Relaxed structures: Pm-3m LaAlO3(110) on Pm-3m SrTiO3(110)

1 cell of LaAlO3(110) on 1 of SrTiO3(110), with [001] along [001]; the film is strained by +3.4% and +3.4% in the plane and −1.4% along its normal. The learned potential PET-MAD placed the film on the substrate, for up to three pairs of terminations. DFT then relaxed up to 6 Å on each side of the interface, with the rest of the substrate held and the rest of the film rigid, and the same atoms of each slab alone.

The strained slab of Pm-3m LaAlO3(110) alone (7 Al, 7 La and 21 O atoms), relaxed in r2SCAN+rVV10:
35
Lattice="3.902 0 0 0 5.5182 0 0 0 32" pbc="T T F"
O 1.949 1.631 7.122
La 3.901 2.612 8.031
O 3.9 5.471 8.134
Al 1.949 0.154 8.205
O 1.949 4.012 9.16
O 1.949 1.225 9.654
Al 1.949 2.757 10.721
O 3.9 2.803 10.703
La 3.901 5.473 10.742
O 1.949 4.242 11.941
O 1.949 1.51 12.157
Al 1.95 0.003 13.367
O 3.901 0.003 13.367
La 3.901 2.762 13.367
O 1.95 1.383 14.683
O 1.95 4.142 14.683
La 3.901 0.003 15.999
Al 1.95 2.762 15.999
O 3.901 2.762 15.999
O 1.95 1.383 17.315
O 1.95 4.142 17.315
Al 1.95 0.003 18.631
O 3.901 0.003 18.631
La 3.901 2.762 18.631
O 1.952 1.51 19.833
O 1.951 4.241 20.048
O 0 2.808 21.278
Al 1.951 2.757 21.27
La 3.896 5.46 21.254
O 1.952 1.234 22.342
O 1.952 4.017 22.826
Al 1.95 0.145 23.784
O 3.901 5.492 23.845
La 3.9 2.574 23.954
O 1.949 1.623 24.881
